Relaxed surfaces of CdGeN2 (I-42d)

Miller indices refer to the conventional cell with roughly a = 4.9 Å, c = 8.6 Å. A slab's termination, or an adsorbate's site, needn't be the most stable one. Unless it was free, the lattice is the bulk crystal's, which may come from another functional.

A (110) slab (6 Cd, 6 Ge and 12 N atoms), relaxed in r2SCAN:
24
Lattice="5.5406 0 0 -1.1713 5.4154 0 0 0 23.5554" pbc="T T F"
N -0.432 4.575 7.101
Cd 2.63 0.1 7.432
N 3.238 2.18 7.685
Ge 4.877 2.942 7.695
N 0.465 2.134 8.9
Cd 4.325 5.408 9.112
Ge 2.228 2.684 9.16
N 2.293 4.519 9.401
N 2.894 1.801 10.676
Cd -0.57 2.667 10.926
Ge 1.605 5.367 10.914
N -0.186 4.884 11.124
N 2.585 4.884 12.431
Cd 2.2 2.667 12.63
Ge 4.375 5.367 12.642
N 0.124 1.801 12.879
N -0.478 4.519 14.154
Ge -0.542 2.684 14.396
Cd 1.554 5.408 14.443
N 3.236 2.134 14.655
N 0.468 2.18 15.871
Ge 2.107 2.942 15.861
Cd 5.401 0.1 16.124
N 2.339 4.575 16.455

A (102) slab (14 Cd, 14 Ge and 28 N atoms), relaxed in r2SCAN:
56
Lattice="4.9202 0 0 0 13.0848 0 0 0 24.5539" pbc="T T F"
N 3.785 1.84 7.072
N 3.331 11.354 7.338
N 4.077 4.854 7.352
Cd 4.705 13.004 7.413
Cd 4.8 9.815 7.511
Ge 4.704 3.189 7.67
N 3.733 7.865 7.654
Ge 4.757 6.433 7.791
N 1.308 6.54 8.829
Cd 2.467 1.347 8.879
Cd 2.47 4.673 9.016
Ge 2.481 7.993 9.004
N 1.563 9.581 8.99
Ge 2.514 11.223 8.956
N 0.968 3.061 9.073
N 1.243 12.591 9.205
N 3.685 11.273 10.46
N 4.049 1.199 10.617
N 3.376 7.751 10.646
Cd 0.024 9.426 10.647
Ge 0.026 12.639 10.633
Ge 0.037 2.806 10.692
Cd 0.017 6.13 10.747
N 3.732 4.214 10.872
N 1.26 2.874 12.082
Cd 2.494 0.957 12.242
Ge 2.498 4.242 12.278
N 1.625 5.899 12.277
Ge 2.498 7.556 12.276
Cd 2.494 10.841 12.312
N 0.904 12.441 12.277
N 1.26 8.923 12.472
N 3.732 7.583 13.682
Cd 0.017 5.668 13.807
Cd 0.024 2.372 13.907
N 3.376 4.047 13.908
Ge 0.037 8.992 13.862
N 4.049 10.599 13.937
Ge 0.026 12.243 13.921
N 3.685 0.525 14.094
N 1.243 12.291 15.349
Ge 2.481 3.805 15.55
Cd 2.47 7.124 15.538
N 0.968 8.736 15.481
Ge 2.514 0.574 15.598
N 1.563 2.216 15.564
N 1.308 5.257 15.725
Cd 2.467 10.451 15.675
Ge 4.757 5.364 16.763
N 3.733 3.932 16.9
Ge 4.704 8.609 16.884
Cd 4.8 1.982 17.043
Cd 4.705 11.879 17.141
N 3.331 0.443 17.216
N 4.077 6.943 17.202
N 3.785 9.957 17.482

A (116) slab (16 Cd, 16 Ge and 32 N atoms), relaxed in r2SCAN with the first 26 atoms held:
64
Lattice="6.9582 0 0 0 11.293 0 0 0 24.1025" pbc="T T F"
N 3.718 3.887 10.088
N 4.98 9.533 10.088
N 6.719 3.445 10.27
N 1.978 9.092 10.27
Cd 1.74 4.078 11.175
Ge 5.219 4.078 11.175
Cd 0 9.724 11.175
Ge 3.479 9.724 11.175
N 0.239 0.671 11.416
N 1.501 6.318 11.416
N 3.24 0.23 11.599
N 5.457 5.876 11.599
Ge 1.74 0.862 12.504
Cd 5.219 0.862 12.504
Ge 0 6.509 12.504
Cd 3.479 6.509 12.504
N 4.98 3.102 12.745
N 3.718 8.749 12.745
N 1.978 2.661 12.927
N 6.719 8.307 12.927
Cd 0 3.293 13.832
Ge 3.479 3.293 13.832
Cd 1.74 8.94 13.832
Ge 5.219 8.94 13.832
N 0.239 5.533 14.073
N 1.501 11.18 14.073
Ge 1.258 2.611 7.271
Cd 5.354 2.565 7.316
N 4.935 4.641 7.334
Cd 3.344 8.212 7.316
Ge 0.482 8.258 7.271
N 3.763 10.287 7.334
N 1.964 4.211 7.634
N 6.734 9.857 7.634
Cd 6.913 5.007 8.204
Cd 1.785 10.654 8.204
Ge 3.501 4.825 8.432
Ge 5.197 10.471 8.432
N 1.499 1.485 8.794
N 0.24 7.132 8.794
N 5.452 1.004 8.898
N 3.246 6.651 8.898
Cd 3.476 1.658 9.772
Cd 5.221 7.305 9.772
Ge 6.943 1.65 9.851
Ge 1.755 7.296 9.851
N 3.221 5.075 14.4
N 5.477 10.722 14.4
Ge 0.059 0.122 15.15
Ge 1.681 5.768 15.15
Cd 3.514 0.157 15.179
Cd 5.184 5.803 15.179
N 3.852 2.405 15.501
N 4.846 8.051 15.501
N 6.822 1.845 15.708
N 1.876 7.491 15.708
Cd 1.874 2.504 16.401
Cd 6.824 8.15 16.401
N 0.715 4.467 16.588
N 6.464 4.46 16.614
N 1.024 10.114 16.588
N 2.233 10.107 16.614
Ge 5.339 2.371 16.822
Ge 3.359 8.017 16.822

A (101) slab (6 Cd, 6 Ge and 12 N atoms), relaxed in r2SCAN with the first 8 atoms held:
24
Lattice="4.9202 0 0 -2.4601 4.9645 0 0 0 26.3734" pbc="T T F"
Cd 2.46 2.526 11.464
N 0.892 0.98 11.998
Cd 0 4.399 12.532
N -1.23 2.686 13.36
Ge 0 1.307 13.6
N 1.568 4.726 14.135
Ge 2.46 3.18 14.669
N 1.23 1.801 14.91
Cd 2.257 4.962 7.418
N 0.821 3.382 7.605
Cd 2.35 1.955 8.317
N 1.242 0.152 9.082
Ge 0.029 3.723 9.258
N -0.891 2.162 9.773
Ge -0.004 0.635 10.422
N 1.22 4.223 10.621
Cd 2.455 0.076 15.705
N -1.556 3.51 16.24
Cd -0.028 2.03 16.946
N 3.764 0.213 17.616
Ge 2.507 3.774 17.927
N 1.631 2.239 18.369
Ge 2.29 0.61 18.606
N -1.134 4.202 19.129
